Relaxed structures: amorphous In80W13Sn7 oxide

A learned potential made each cell by melting and quenching, and DFT then relaxed it at 0 K.

A cell of the glass, with its volume free (In30O64Sn2W5), relaxed in r2SCAN+rVV10:
101
Lattice="11.0457 0 0 0 11.0457 0 0 0 11.0457" pbc="T T T"
O 5.882 4.307 0.046
O 4.041 2.511 0.069
O 8.349 5.519 0.121
O 8.626 2.671 0.348
W 4.884 5.913 0.3
Sn 7.805 0.786 0.431
O 0.308 0.892 0.607
In 2.408 1.5 0.756
O 3.713 7.499 0.893
In 10.274 9.917 0.889
O 3.43 10.744 0.88
O 1.314 3.366 1.15
O 9.406 8.048 1.131
O 0.807 6.099 1.483
In 10.412 2.571 1.566
O 6.064 6.606 1.609
O 6.433 1.408 1.804
In 5.111 3.102 1.833
Sn 7.491 8.542 1.799
O 8.34 10.499 1.832
O 4.055 4.938 1.956
In 9.947 6.395 2.3
O 9.709 4.331 2.516
O 5.774 9.14 2.53
In 2.071 4.889 2.588
In 4.803 10.995 2.555
O 3.625 1.808 2.77
In 4.128 7.824 2.901
O 10.762 10.269 2.903
O 8.138 7.143 3.186
O 6.6 3.644 3.296
O 3.265 9.668 3.361
In 6.765 5.649 3.482
O 9.693 1.847 3.572
In 7.561 1.778 3.691
O 2.456 6.574 3.81
O 1.428 3.637 4.124
O 6.223 0.309 4.179
In 10.425 3.798 4.392
O 5.271 6.852 4.424
O 10.438 6.016 4.607
W 10.876 10.75 4.598
In 2.939 2.325 4.709
O 1.177 0.848 4.787
O 4.327 3.889 5.144
O 0.54 9.229 5.225
In 3.035 9.84 5.318
In 3.631 5.835 5.397
In 0.973 7.041 5.47
O 7.201 5.458 5.726
O 9.422 11.034 5.679
O 3.858 0.743 5.759
O 7.184 2.193 5.95
O 2.763 7.894 6.04
O 8.453 7.922 6.019
In 5.929 0.234 6.177
In 6.37 7.571 6.182
O 5.067 9.313 6.292
In 6.018 3.872 6.356
O 9.87 3.881 6.422
In 9.145 5.976 6.467
O 1.93 5.233 6.651
O 2.237 2.301 6.92
O 4.677 6.375 7.237
In 8.668 1.749 7.332
O 10.905 7.073 7.314
O 2.397 10.347 7.307
In 8.875 9.405 7.389
In 0.579 3.57 7.543
O 7.488 10.999 7.653
W 2.996 0.903 7.806
In 3.825 8.245 7.802
O 10.572 1.747 8.027
O 10.905 9.752 8.048
O 4.776 0.977 8.125
O 4.917 3.717 8.084
O 6.892 8.344 8.14
In 3.337 5.03 8.326
O 8.405 5.444 8.56
O 7.608 2.94 8.923
O 2.075 7.79 8.922
W 0.211 7.974 8.928
O 1.776 3.916 9.123
O 9.373 8.286 9.211
In 6.218 9.962 9.297
O 2.14 0.982 9.403
O 4.218 9.482 9.352
In 0.045 0.324 9.458
In 5.486 2.564 9.676
O 10.332 3.951 9.838
In 7.725 7.207 9.789
O 5.651 6.642 9.917
W 8.594 4.183 9.985
O 11.007 6.59 10.022
O 6.329 0.731 10.22
O 9.2 10.969 10.302
O 3.284 5.539 10.399
O 0.75 9.361 10.503
In 1.155 5.006 10.758
O 7.019 8.849 10.916
In 2.86 9.082 10.882

A cell of the glass, with its volume free (In30O66Sn3W5), relaxed in r2SCAN+rVV10:
104
Lattice="11.1601 0 0 0 11.1601 0 0 0 11.1601" pbc="T T T"
O 8.387 10.993 0.034
O 9.512 5.181 0.065
O 6.865 3.991 0.246
In 1.11 7.193 0.211
O 2.268 2.685 0.493
O 10.733 2.69 0.452
O 5.812 0.888 0.552
O 8.988 7.942 0.601
Sn 9.901 9.745 0.655
In 4.583 8.467 0.971
In 5.336 2.854 1.146
O 0.424 8.801 1.321
O 11.139 0.234 1.428
W 2.028 4.238 1.416
In 8.167 4.804 1.637
O 6.38 9.196 1.665
Sn 7.188 11.044 1.661
O 3.731 4.566 1.861
O 0.993 5.878 1.907
O 3.669 10.135 1.935
In 10.129 1.944 2.261
O 8.878 10.015 2.416
O 8.081 1.485 2.518
O 4.026 1.824 2.576
O 7.045 6.255 2.597
In 7.976 8.091 2.614
O 1.226 3.517 2.919
O 6.331 3.659 2.878
O 4.346 7.312 2.972
In 0.738 10.11 2.952
O 9.376 3.815 3.175
W 3.957 0.128 3.289
O 5.832 0.009 3.437
O 2.068 0.45 3.463
In 5.463 5.326 3.725
In 0.302 6.498 3.74
O 9.684 7.424 3.732
O 1.504 8.349 3.829
In 7.676 2.748 4.142
In 2.601 2.505 4.186
O 10.777 1.633 4.271
W 3.234 7.814 4.319
O 2.31 6.127 4.446
O 3.637 9.636 4.538
O 7.55 9.044 4.698
O 10.658 10.164 4.663
O 4.143 3.961 4.929
O 3.886 0.983 5.165
In 10.584 3.644 5.162
In 6.824 10.95 5.342
In 9.488 8.496 5.508
O 8.682 0.742 5.62
O 6.508 1.884 5.649
O 6.272 5.91 5.552
O 1.457 3.307 5.703
O 11.014 5.642 5.675
W 10.564 0.474 5.834
O 8.579 3.74 5.873
O 3.973 7.362 5.88
In 6.285 7.921 6.072
In 2.727 4.982 6.16
O 1.27 0.189 6.379
O 5.558 9.837 6.473
In 4.881 2.6 6.634
In 3.592 10.541 6.711
O 10.634 2.095 6.796
O 8.286 7.396 6.79
O 11.142 8.28 6.835
In 7.796 5.398 7.017
In 8.031 2.238 7.331
O 9.992 10.62 7.356
In 1.561 2.002 7.573
O 3.233 3.441 7.559
Sn 0.034 6.465 7.578
O 6.521 3.752 7.8
O 1.964 6.045 7.778
O 4.21 0.98 7.918
O 2.616 9.11 7.905
O 5.383 7.766 8.108
O 7.045 0.595 8.293
O 9.769 5.265 8.314
In 0.672 9.789 8.316
In 3.34 7.373 8.798
O 1.599 0.47 9.076
O 9.159 2.115 9.073
O 7.315 6.276 9.08
O 0.962 3.183 9.196
O 8.079 8.853 9.241
In 8.821 11.118 9.168
O 4.197 5.552 9.314
O 0.035 7.396 9.511
W 6.393 8.265 9.529
In 5.412 0.839 9.621
In 2.908 3.95 9.583
In 6.028 4.678 9.673
In 10.171 3.724 9.871
In 9.143 6.832 10.011
O 5.481 9.762 9.981
O 10.646 10.33 10.01
O 4.681 2.889 10.21
In 0.774 1.218 10.769
O 1.767 5.165 10.935
O 3.015 7.937 10.859
O 5.941 7.276 10.963

A cell of the glass, with its volume free (In30O66Sn3W5), relaxed in r2SCAN+rVV10:
104
Lattice="11.2413 0 0 0 11.2413 0 0 0 11.2413" pbc="T T T"
O 2.457 2.579 0.152
O 6.93 10.82 0.285
In 9.316 2.637 0.357
In 3.329 7.247 0.543
In 8.632 5.984 0.562
O 6.483 4.82 0.687
O 7.255 2.095 0.922
O 1.529 6.121 0.907
O 7.366 7.555 1.033
O 2.05 8.893 1.082
O 10.682 9.566 1.194
Sn 0.366 7.688 1.307
O 3.484 0.288 1.573
O 8.939 4.267 1.689
Sn 7.765 0.356 1.898
W 2.876 2.234 1.863
O 4.587 2.877 1.871
O 9.529 1.323 2.043
O 1.174 1.214 2.128
O 9.998 6.755 2.263
In 6.556 3.418 2.426
O 4.397 7 2.384
O 2.073 3.73 2.526
In 1.297 10.392 2.669
In 6.419 7.351 2.873
O 8.238 10.1 3.099
O 6.327 0.652 3.213
In 9.636 8.702 3.204
O 0.489 8.467 3.271
O 6.926 5.3 3.446
In 4.45 11.035 3.435
In 10.909 1.965 3.469
In 9.133 5.287 3.577
O 5.54 9.182 3.69
O 3.315 1.501 3.984
O 8.139 7.452 4.021
O 2.872 9.714 3.974
Sn 3.785 7.947 4.056
O 2.24 6.66 4.211
O 0.312 0.201 4.38
O 6.613 2.934 4.434
In 2.373 4.592 4.443
O 9.598 3.38 4.472
O 1.037 2.978 4.815
In 7.093 10.522 4.84
O 4.23 4.142 4.996
In 0.566 7.476 5.204
O 10.24 5.964 5.321
O 5.121 7.089 5.282
In 5.993 5.04 5.418
O 10.13 8.823 5.384
O 8.684 0.549 5.521
In 4.834 2.218 5.464
O 5.447 0.177 5.744
In 8.117 2.491 5.828
In 1.789 1.189 5.881
In 8.609 7.363 5.994
In 10.509 10.814 6.094
In 10.977 3.99 6.185
O 1.533 5.081 6.424
O 7.425 9.21 6.521
O 7.119 6.129 6.845
O 1.243 10.578 6.769
O 6.466 3.372 6.922
O 3.497 1.584 6.977
O 1.585 7.594 6.974
O 11.235 1.933 7.054
O 9.248 3.674 7.322
In 5.375 7.652 7.34
O 3.998 5.996 7.482
O 3.98 9.239 7.583
In 4.64 11.202 7.694
O 9.118 7.899 7.906
W 2.287 5.996 7.978
O 9.648 10.551 7.979
In 1.921 9.253 8.223
In 7.591 4.519 8.345
W 8.038 9.769 8.278
O 7.045 0.043 8.404
O 11.202 5.942 8.362
In 10.191 2.303 8.803
O 6.566 8.505 8.823
O 2.131 4.532 9.028
W 10.163 7.09 9.176
O 5.89 5.535 9.314
O 11.213 8.598 9.308
O 2.406 7.234 9.353
O 4.764 0.21 9.745
O 8.076 2.797 9.653
O 8.664 5.925 9.661
O 1.672 10.562 9.88
O 8.616 9.325 9.995
O 5.169 2.895 10.075
In 6.566 1.27 10.206
O 9.937 0.932 10.353
O 10.811 3.605 10.464
In 10.844 10.366 10.479
W 5.261 4.553 10.643
In 6.598 8.869 10.893
In 1.416 4.385 10.971
O 10.414 6.95 11.04
In 3.396 10.497 11.002
O 4.556 8.742 11.106
O 3.687 5.221 11.166

A cell of the glass, with its volume free (In30O64Sn2W5), relaxed in r2SCAN+rVV10:
101
Lattice="11.0606 0 0 0 11.0606 0 0 0 11.0606" pbc="T T T"
O 8.804 8.408 0.068
In 7.606 3.612 0.164
O 0.61 6.936 0.337
O 1.526 2.146 0.387
In 5.809 0.905 0.781
O 2.156 9.959 0.834
O 4.172 2.257 0.95
In 10.629 4.823 0.876
In 4.937 6.355 0.952
O 9.459 3.084 1.146
O 7.665 10.678 1.07
W 2.891 3.434 1.237
O 6.332 7.981 1.242
W 9.366 10.114 1.221
In 8.104 6.767 1.258
O 6.603 5.178 1.427
In 2.138 8.001 1.508
In 1.301 0.553 1.761
O 6.82 2.424 1.849
O 1.299 4.416 1.984
O 10.219 0.448 2.146
O 3.941 4.684 2.157
O 9.548 5.909 2.413
O 4.805 11.013 2.378
O 9.544 8.895 2.521
O 4.05 7.687 2.655
In 8.806 2.165 2.888
O 2.384 2.25 2.898
In 5.502 9.227 2.987
In 5.928 3.942 3.098
O 1.43 7.443 3.371
O 1.96 10.771 3.604
In 10.485 6.931 3.84
In 1.129 3.622 3.934
O 7.845 3.783 3.921
O 7.848 0.616 3.96
In 3.767 0.821 3.971
O 7.159 8.518 3.952
O 5.408 5.628 4.309
In 3.468 6.491 4.292
O 10.448 2.548 4.516
O 4.957 2.577 4.485
In 8.655 9.901 4.62
In 1.386 9.149 4.674
O 0.065 5.174 4.81
O 10.372 8.731 4.937
O 2.703 4.685 5.145
In 6.846 6.827 5.09
O 5.231 10.623 5.076
In 9.173 4.337 5.333
In 6.528 1.41 5.411
O 8.83 6.429 5.435
O 3.166 8.228 5.495
O 2.968 1.309 6.048
O 9.585 0.027 6.172
O 8.041 2.672 6.434
In 4.114 3.602 6.421
O 0.849 7.269 6.381
In 10.106 1.97 6.596
O 5.585 7.524 6.557
O 8.072 9.077 6.655
O 1.368 10.048 6.653
In 1.215 5.188 6.764
In 9.833 7.729 6.861
In 5.597 9.608 6.919
O 5.41 2.222 7.207
O 10.394 4.085 7.15
O 6.947 0.199 7.256
O 5.398 5.066 7.311
W 2.243 0.404 7.389
Sn 2.389 8.163 7.386
O 2.359 3.623 7.666
O 0.736 1.392 7.761
O 3.595 9.909 7.784
W 8.759 10.517 7.879
O 2.791 6.308 8.033
O 7.785 6.45 8.057
O 10.193 9.414 8.243
Sn 7.093 2.198 8.294
W 6.018 6.478 8.251
O 9.075 1.21 8.443
O 10.541 6.744 8.573
O 5.674 8.328 8.802
In 9.499 5.001 8.899
O 2.777 0.809 9.127
O 7.835 3.851 9.089
O 1.716 8.631 9.247
In 1.601 2.778 9.418
O 7.863 10.124 9.363
O 0.376 4.45 9.885
In 1.955 6.108 9.932
O 5.708 5.994 9.959
In 10.692 8.277 10.013
In 3.229 9.88 10.097
O 6.6 1.925 10.205
In 6.64 9.018 10.536
O 2.905 4.288 10.679
O 5.089 10.362 10.692
O 8.895 5.462 10.871
O 3.37 7.26 11.042
O 10.621 10.192 10.982

A cell of the glass, with its volume free (In30O63Sn3W4), relaxed in r2SCAN+rVV10:
100
Lattice="11.0399 0 0 0 11.0399 0 0 0 11.0399" pbc="T T T"
O 0.123 1.714 0.017
O 7.417 6.85 0.034
O 3.003 1.442 0.08
O 6.735 10.294 0.478
In 8.609 0.386 0.72
O 8.25 2.414 0.712
O 3.482 4.957 0.868
O 2.162 7.573 0.855
W 1.845 5.767 0.957
In 0.122 8.63 1
In 4.025 2.994 1.1
In 10.188 3.324 1.073
O 6.744 4.572 1.177
O 10.779 6.499 1.176
O 5.151 7.304 1.235
O 1.516 10.125 1.398
O 9.718 10.018 1.641
In 1.214 1.053 1.739
O 0.905 4.279 1.741
In 3.318 9.204 1.837
W 6.459 6.249 1.862
O 4.475 11.014 2.239
O 2.591 2.332 2.648
In 7.328 2.947 2.627
O 7.935 7.056 2.566
In 6.389 10.149 2.6
O 7.566 0.797 2.748
O 10.477 1.829 2.677
O 5.293 2.796 2.725
O 9.256 4.14 3.014
O 2.295 6.048 2.961
In 9.943 6.241 3.123
O 0.012 8.211 3.326
O 5.722 5.669 3.417
O 5.65 8.489 3.554
In 1.777 4.087 3.696
In 10.065 10.181 3.691
In 4.161 1.478 3.84
O 2.853 9.003 3.942
O 0.998 10.955 4.108
O 8.082 9.643 4.189
Sn 1.632 7.376 4.387
Sn 9.885 2.647 4.527
O 7.692 2.634 4.738
In 7.32 7.776 4.675
O 0.425 5.782 4.792
O 3.439 3.533 4.917
O 8.95 6.685 4.916
In 7.551 0.504 5.022
O 5.457 0.189 5.108
O 9.619 0.724 5.114
O 0.75 2.94 5.063
In 4.591 5.168 5.234
In 4.465 8.581 5.297
O 3.007 0.953 5.546
O 3.308 6.788 5.519
W 1.756 10.465 5.662
O 1.081 8.734 5.922
O 9.482 3.809 6.285
O 6.337 5.205 6.261
O 6.155 8.02 6.355
In 9.902 5.904 6.454
In 2.167 2.778 6.606
In 7.38 3.47 6.708
O 3.472 9.85 6.7
O 0.809 0.139 6.923
Sn 4.71 0.55 7.025
O 5.605 2.357 7.011
O 7.347 0.05 7.132
O 9.706 9.405 7.379
O 3.298 4.452 7.517
In 6.425 6.559 7.93
O 0.04 5.514 8.04
O 3.306 1.688 8.121
O 8.499 6.243 8.121
O 0.849 2.699 8.259
In 2.047 5.789 8.336
W 8.344 10.146 8.283
O 2.057 7.767 8.373
In 0.432 8.997 8.426
O 8.201 2.827 8.526
In 10.113 3.619 8.502
In 4.656 3.3 8.664
O 5.07 10.7 8.788
In 3.549 9.108 8.911
O 4.941 7.526 9.025
O 7.435 8.793 8.955
O 6.043 4.756 9.08
O 1.763 10.27 9.324
O 8.93 0.107 9.627
In 1.585 1.258 9.551
In 9.29 6.557 10.108
O 10.377 8.32 10.072
In 7.352 3.668 10.275
O 1.46 5.343 10.299
O 9.457 4.473 10.426
O 5.447 2.442 10.54
In 6.056 8.386 10.587
In 4.878 0.373 10.833
O 4.183 9.431 10.962

A cell of the glass, with its volume free (In30O66Sn3W5), relaxed in r2SCAN+rVV10:
104
Lattice="11.1114 0 0 0 11.1114 0 0 0 11.1114" pbc="T T T"
In 2.741 1.088 0.046
O 4.626 7.798 0.116
O 4.988 0.954 0.186
In 6.691 2.286 0.368
O 11.059 5.325 0.523
O 8.002 7.619 0.545
In 8.218 9.939 0.534
O 2.683 5.512 0.68
W 9.307 6.213 0.662
In 0.272 9.02 0.882
O 10.454 2.423 1.023
O 5.474 3.782 1.068
O 6.22 9.819 1.189
O 2.683 2.774 1.311
O 3.356 10.676 1.55
O 0.727 11.105 1.549
In 3.15 7.394 1.582
In 1.104 4.1 1.718
W 5.157 11 1.909
O 10.085 7.764 2.112
O 9.005 5.251 2.16
O 9.171 10.616 2.255
O 6.027 1.483 2.441
Sn 10.395 1.166 2.574
In 4.298 2.848 2.644
O 1.661 8.552 2.593
O 7.028 8.415 3.003
O 1.598 5.706 3.118
O 0.189 3.126 3.326
In 1.931 10.574 3.289
O 4.361 7.643 3.405
O 8.838 2.059 3.586
O 4.999 10.532 3.64
In 8.828 9.158 3.742
In 0.226 7.229 3.777
O 2.987 1.493 3.906
In 9.45 4.189 3.967
O 4.424 4.259 4.083
O 0.234 0.497 4.235
O 6.541 6.048 4.266
W 6 7.742 4.265
O 10.644 9.084 4.64
O 7.481 3.613 4.776
In 2.754 5.379 4.785
O 9.882 6.014 4.842
O 7.975 10.963 4.773
W 7.653 1.606 5.015
In 1.175 2.241 5.011
O 5.851 1.755 5.274
O 2.652 10.197 5.28
In 4.195 0.52 5.391
Sn 5.826 4.512 5.504
O 1.628 7.181 5.47
O 7.684 8.148 5.495
O 5.383 8.91 5.68
O 10.432 3.318 5.767
O 4.354 6.388 5.821
In 3.386 8.363 5.798
O 2.103 3.828 5.921
In 10.457 10.408 6.225
In 8.702 6.508 6.513
O 8.431 1.817 6.602
O 0.278 1.167 6.83
O 6.913 5.452 6.938
O 10.089 7.938 7.09
O 3.334 1.359 7.165
O 4.804 4.023 7.186
Sn 0.898 7.597 7.326
In 6.857 9.108 7.334
W 10.289 2.91 7.533
O 8.823 10.233 7.556
O 6.084 0.016 7.666
O 0.721 9.633 7.689
In 2.811 3.527 7.841
O 2.847 7.929 7.819
O 9.2 4.322 7.907
In 4.646 6.162 7.924
In 1.78 0.231 8.094
O 0.685 3.356 8.322
O 0.505 6.024 8.353
O 7.887 7.367 8.429
O 5.296 8.126 8.495
In 7.82 0.579 8.766
In 4.834 1.209 8.803
O 9.596 1.73 8.825
In 7.317 4.468 8.812
In 9.462 8.656 9.029
O 3.056 5.306 9.056
O 6.655 2.477 9.284
O 3.407 10.786 9.432
O 3.582 2.655 9.66
O 5.768 5.538 9.701
In 3.588 8.762 9.678
O 7.447 9.613 9.73
O 1.162 1.055 9.877
In 1.273 6.18 10.209
In 6.5 7.558 10.192
In 10.4 1.062 10.637
O 8.439 5.18 10.592
O 10.374 7.406 10.557
O 10.135 10.053 10.578
In 4.157 4.465 10.717
O 1.911 8.154 10.89
O 8.155 0.919 10.995
